Relaxed structures: amorphous Fe39Co38P23

A learned potential made each cell by melting and quenching, and DFT then relaxed it at 0 K.

A cell of the glass, with its volume free (Co37Fe38P23), relaxed in r2SCAN:
98
Lattice="10.3662 0 0 0 10.3662 0 0 0 10.3662" pbc="T T T"
P 9.768 5.78 0.223
P 1.913 3.601 0.395
Co 7.936 9.839 0.426
Fe 5.441 8.801 0.451
P 10.3 9.428 0.51
P 7.489 7.575 0.552
Co 8.462 3.973 0.749
Co 6.342 5.736 0.678
Fe 1.145 7.087 0.732
Co 2.792 8.956 0.651
Fe 1.521 0.768 0.755
Co 4.307 4.335 0.796
Co 4.019 6.832 0.968
P 3.978 0.373 1.087
Fe 7.596 1.776 1.411
P 10.138 2.452 1.728
Fe 5.131 2.283 1.843
Co 0.334 4.578 1.807
Co 9.103 8.102 2.068
Co 6.065 0.069 2.231
Co 9.618 0.374 2.227
Fe 2.656 5.251 2.225
Fe 2.71 2.623 2.255
Co 6.539 3.976 2.266
Co 0.986 8.943 2.31
Fe 8.342 5.84 2.432
P 2.56 7.464 2.573
Fe 6.614 7.889 2.644
Fe 4.402 8.753 2.761
Fe 2.595 0.181 2.946
Co 5.07 5.921 3.044
P 7.968 9.758 3.147
Co 8.867 3.097 3.378
Fe 0.405 6.622 3.438
Co 0.779 1.734 3.561
Fe 4.308 3.817 3.748
Fe 6.674 1.91 3.944
Co 4.412 1.203 3.985
Fe 1.428 4.246 3.973
P 0.522 10.002 4.137
P 6.969 6.363 4.311
Co 2.153 8.514 4.449
Co 6.776 4.248 4.59
Fe 9.199 5.121 4.583
Fe 3.052 6.142 4.606
Co 6.345 9.925 4.606
P 2.66 2.366 4.71
Fe 9.048 0.75 4.842
P 4.098 9.519 4.782
Fe 8.413 8.092 4.868
Co 5.312 7.603 5.039
Co 2.314 0.404 5.467
Fe 0.233 2.893 5.517
P 8.258 3.001 5.613
Co 5.102 2.719 5.839
Fe 5.055 5.215 5.922
Fe 2.894 4.117 6.111
Fe 0.912 5.41 6.064
P 1.594 7.448 6.204
Co 0.361 9.267 6.216
Co 7.102 1.267 6.407
P 9.436 6.526 6.405
Fe 4.886 0.35 6.486
Co 7.215 6.274 6.592
Fe 6.715 8.945 6.727
Fe 3.429 8.744 6.76
P 8.733 10.131 6.818
Co 9.175 4.416 7.178
P 5.115 7.129 7.178
Fe 3.007 1.991 7.284
Co 6.772 3.797 7.34
Fe 9.419 1.905 7.424
Co 2.996 6.3 7.363
P 0.929 3.675 7.528
P 1.753 0.059 7.584
Co 8.857 8.135 7.594
P 4.508 3.763 7.828
Co 5.349 1.82 8.188
Fe 0.479 6.156 8.401
P 5.652 9.822 8.594
Fe 10.078 10.106 8.735
Co 2.597 4.26 8.814
Fe 1.529 8.387 8.828
Fe 7.611 1.069 8.85
Co 6.635 7.682 8.859
Co 3.512 0.016 9.044
Fe 1.281 1.843 8.959
P 8.32 3.235 8.996
Fe 5.023 5.587 9.047
Fe 7.891 5.629 9.001
Fe 4.079 7.969 9.024
Co 0.04 3.939 9.534
P 2.668 6.311 9.581
Co 9.353 7.773 9.831
Fe 3.681 2.254 9.989
Fe 6.214 3.373 9.999
Co 9.537 1.61 10.212
Co 5.807 0.838 10.305

A cell of the glass, with its volume free (Co39Fe40P23), relaxed in r2SCAN:
102
Lattice="10.4922 0 0 0 10.4922 0 0 0 10.4922" pbc="T T T"
Co 7.156 2.357 0.207
P 0.566 0.373 0.272
Fe 4.414 4.833 0.307
Co 2.927 0.836 0.356
Co 4.187 8.927 0.451
Co 5.481 0.718 0.914
P 6.447 9.342 1.07
Co 0.313 4.637 1.185
Fe 8.378 8.198 1.189
Fe 9.591 1.923 1.297
Fe 2.644 3.282 1.32
Co 2.606 6.072 1.337
Co 6.757 4.647 1.369
Fe 5.652 7.138 1.388
P 8.877 5.969 1.525
Co 0.238 7.173 1.621
Fe 1.894 9.235 1.614
Co 5.074 3.063 1.82
P 3.832 1.309 2.315
P 3.612 7.665 2.339
Co 10.064 9.567 2.264
Fe 7.842 0.416 2.388
Fe 1.501 1.059 2.413
P 7.182 2.619 2.396
Fe 4.697 9.691 2.735
Fe 4.562 5.216 2.847
P 1.927 4.72 2.891
Co 0.347 3.193 2.995
Fe 8.725 4.309 3.002
Fe 7.052 6.236 3.165
Co 6.981 8.801 3.19
P 9.979 0.835 3.526
Fe 9.021 7.445 3.624
P 0.854 7.942 3.577
Co 5.695 1.459 3.712
Fe 3.408 3.1 3.731
Co 5.064 7.453 3.888
Co 0.142 5.725 3.983
Co 2.69 6.346 4.046
Fe 6.3 3.937 4.111
Co 2.918 8.709 4.199
Fe 3.16 0.602 4.4
Fe 8.417 2.214 4.351
Co 0.901 9.956 4.657
P 6.979 0.107 4.768
Co 0.674 1.983 4.915
Fe 8.899 9.597 4.899
P 9.94 3.854 5.106
Co 5.051 9.541 5.088
Fe 1.719 4.299 5.217
P 5.918 5.94 5.205
Co 7.063 7.842 5.32
P 4.981 2.586 5.45
Fe 8.258 5.513 5.375
Fe 4.097 4.712 5.745
Co 1.162 7.512 5.742
Co 2.941 2.377 6.079
Fe 4.016 7.308 6.054
Co 6.845 1.866 6.337
P 1.54 0.771 6.404
Fe 9.158 1.029 6.539
P 0.002 9.273 6.547
Fe 6.465 4.327 6.741
Fe 8.95 7.53 6.661
Fe 2.786 9.407 6.74
Co 4.71 0.65 6.826
Fe 7.018 9.77 6.835
Co 8.799 3.47 6.937
Fe 0.137 5.392 6.896
P 2.346 6.175 7.056
Co 0.587 2.548 7.322
P 5.076 8.914 7.336
Co 2.395 4.058 7.558
Fe 6.437 6.793 7.558
Co 4.78 2.89 7.764
Fe 4.351 5.35 8.131
Co 8.453 5.595 8.111
Fe 0.75 7.807 8.164
Fe 8.907 9.703 8.161
Fe 0.569 0.218 8.419
Fe 2.722 1.445 8.379
P 7.25 2.787 8.38
P 10.222 4.016 8.714
Fe 3.598 7.717 8.659
Co 6.716 0.715 8.773
Co 9.164 1.887 9.06
P 8.625 7.761 9.078
Fe 4.498 10.409 9.109
Co 6.338 4.482 9.325
Co 2.069 5.677 9.338
Fe 6.468 8.659 9.371
Co 2.236 9.448 9.511
P 2.906 3.545 9.572
P 5.414 6.595 9.728
Fe 10.156 6.173 9.815
Co 4.753 2.421 9.994
Co 0.953 2.456 9.992
Co 10.298 8.85 10.222
Co 7.532 6.37 10.294
Fe 8.725 4.117 10.437
P 1.653 7.514 10.405
Fe 8.413 10.488 10.488

A cell of the glass, with its volume free (Co37Fe38P23), relaxed in r2SCAN:
98
Lattice="10.3721 0 0 0 10.3721 0 0 0 10.3721" pbc="T T T"
P 1.688 6.157 0.091
Fe 9.839 3.338 0.16
P 5.215 1.542 0.35
Fe 7.167 2.776 0.448
Fe 2.441 9.941 0.502
Fe 4.924 9.354 0.598
Co 5.83 4.942 0.704
P 5.149 7.039 0.664
Co 7.14 8.111 0.664
Co 2.96 2.021 0.765
Co 9.196 9.602 0.84
Co 9.781 7.179 0.855
Co 3.048 7.655 0.91
Co 0.525 1.15 0.955
Fe 8.286 5.195 1.062
P 8.659 1.398 1.209
Fe 3.417 4.496 1.318
P 10.212 5.097 1.97
Fe 6.743 0.36 2.103
Co 5.198 2.865 2.129
Fe 1.346 3.421 2.096
Fe 0.696 8.804 2.288
Fe 4.223 0.484 2.35
Fe 1.717 6.238 2.43
P 7.04 3.967 2.483
Co 9.085 3.195 2.554
Co 4.529 6.278 2.612
P 8.308 8.496 2.607
Fe 6.888 6.272 2.763
Fe 1.841 0.657 2.917
P 3.22 2.494 2.928
Fe 5.806 8.438 2.897
Fe 9.346 0.493 3.075
Fe 3.316 8.715 3.09
Co 9.438 6.701 3.281
P 0.307 2.273 3.653
Co 3.427 4.468 3.813
P 5.423 0.116 4.133
Fe 7.391 2.163 4.184
Fe 0.665 4.704 4.229
P 3.124 6.673 4.18
Co 5.902 4.313 4.283
Co 7.412 9.771 4.311
Co 4.647 2.116 4.56
Fe 9.637 8.947 4.619
P 1.498 9.329 4.564
Fe 8.287 4.768 4.763
Fe 1.073 7.181 4.803
Co 7.363 7.333 4.793
Co 0.56 0.773 5.149
Fe 2.213 2.812 5.1
Co 5.051 6.296 5.11
Fe 3.327 0.12 5.194
P 8.774 0.718 5.404
P 9.362 6.869 5.498
Co 5.368 8.752 5.533
Fe 9.87 3.084 5.594
Co 2.499 5.475 5.893
P 6.109 2.848 5.998
Fe 2.922 8.113 6.13
Co 5.97 0.627 6.347
Co 4.168 3.899 6.273
Co 0.121 5.383 6.609
Fe 7.969 8.989 6.567
P 6.28 7.15 6.773
P 1.297 1.683 6.916
Co 7.958 2.164 6.87
Co 6.484 4.825 6.912
Fe 3.651 1.683 7.097
P 8.637 4.325 7.117
Fe 0.101 8.046 7.285
P 4.235 9.696 7.254
Fe 9.851 0.193 7.409
Fe 1.956 3.876 7.444
Fe 4.274 6.044 7.419
Co 8.311 6.586 7.448
Fe 1.959 9.777 7.862
Fe 1.95 6.637 7.991
P 7.503 0.422 8.053
Co 10.149 3.103 8.163
Co 6.1 9.042 8.3
Co 5.936 2.212 8.498
P 5.563 4.418 8.915
Co 3.673 8.175 8.938
Fe 10.197 5.564 9.038
Fe 6.107 6.696 8.959
Fe 8.707 8.778 8.992
Co 7.796 4.426 9.145
Co 4.1 0.417 9.208
Fe 1.595 1.713 9.187
Fe 3.761 3.087 9.154
Co 9.033 1.283 9.445
P 0.315 10.129 9.56
Co 3.78 5.686 9.656
P 8.227 6.65 9.697
Co 1.01 8.103 9.659
Co 1.666 4.057 9.835
Co 6.886 0.191 10.12

A cell of the glass, with its volume free (Co39Fe40P23), relaxed in r2SCAN:
102
Lattice="10.4932 0 0 0 10.4932 0 0 0 10.4932" pbc="T T T"
Co 3.744 1.961 0.003
Co 5.045 8.431 0.074
Co 2.541 8.495 0.077
Fe 1.461 0.717 0.184
Co 5.93 0.443 0.4
Co 8.946 4.698 0.587
Fe 7.6 6.715 0.88
Fe 0.443 6.961 0.922
Fe 3.764 4.22 1.019
Co 1.004 4.485 1.02
Co 9.034 8.865 1.036
P 3.752 6.891 1.071
Co 7.69 2.235 1.239
P 6.827 8.912 1.24
Co 10.337 2.388 1.39
P 9.751 0.356 1.622
Fe 6.451 4.466 1.558
Co 3.064 0.046 1.75
Co 0.936 9.283 1.766
Fe 5.146 2.136 1.98
Co 2.439 2.452 1.984
Co 5.595 7.195 2.343
P 8.743 3.814 2.529
Fe 5.216 9.846 2.538
Co 7.696 10.476 2.507
Co 10.05 5.61 2.694
Fe 2.299 5.678 2.654
P 9.213 7.572 2.715
Co 3.175 8.166 2.711
Fe 0.786 3.61 3.222
Co 7.694 6.01 3.228
Fe 0.989 0.991 3.317
Co 4.043 3.749 3.465
Co 0.876 7.551 3.544
Fe 9.186 1.795 3.568
P 5.669 5.282 3.609
P 6.269 1.1 3.684
Fe 9.653 9.561 3.721
P 1.925 9.548 3.845
Fe 3.845 0.928 3.881
Fe 6.927 3.282 4
P 4.867 8.257 4.146
Co 3.953 6.31 4.431
Fe 7.265 8.213 4.356
P 2.471 2.501 4.551
Co 9.081 4.343 4.624
P 0.636 5.545 4.555
Fe 7.92 0.32 5.038
Co 9.384 6.967 5.037
Co 5.562 10.038 5.089
Co 0.437 2.668 5.348
Co 2.397 4.479 5.345
Co 5.271 4.334 5.622
Fe 7.197 5.841 5.567
Fe 0.648 8.918 5.648
P 8.77 2.453 5.732
Fe 2.097 0.593 5.827
Fe 3.277 8.83 5.822
Fe 1.83 6.881 5.924
Fe 6.147 1.839 5.964
P 8.863 8.975 5.953
Fe 10.149 0.548 6.149
Fe 5.348 7.702 6.332
Fe 3.944 2.526 6.513
P 3.817 5.729 6.547
Fe 10.463 4.786 6.581
P 4.3 0.297 6.678
Fe 7.692 3.922 6.915
Fe 6.624 9.749 7.235
Fe 1.759 2.852 7.29
Co 7.757 7.61 7.261
Co 7.995 1.266 7.433
Fe 10.334 7.357 7.418
Fe 5.766 5.677 7.672
P 8.72 5.696 7.673
Fe 9.951 2.71 7.823
P 5.835 3.351 7.841
Fe 1.942 5.248 7.825
Fe 1.803 9.155 7.82
Fe 9.273 9.647 8.069
P 0.656 0.732 8.29
Co 4.319 9.322 8.264
Co 2.855 0.965 8.433
Fe 3.557 7.083 8.38
Co 5.469 1.265 8.485
P 5.863 7.645 8.683
Fe 3.901 4.139 8.797
P 1.258 7.242 9.138
Co 0.062 5.257 9.213
Fe 7.77 2.802 9.318
P 7.459 0.44 9.356
Fe 7.336 5.133 9.417
Fe 9.127 7.187 9.541
Co 7.405 8.813 9.592
Co 1.834 3.256 9.655
Co 0.236 9.154 9.825
Co 9.525 0.968 9.871
P 10.029 3.191 9.954
Co 2.469 5.763 10.224
P 3.871 10.289 10.154
Co 5.683 3.185 10.264
Co 5.236 5.838 10.327
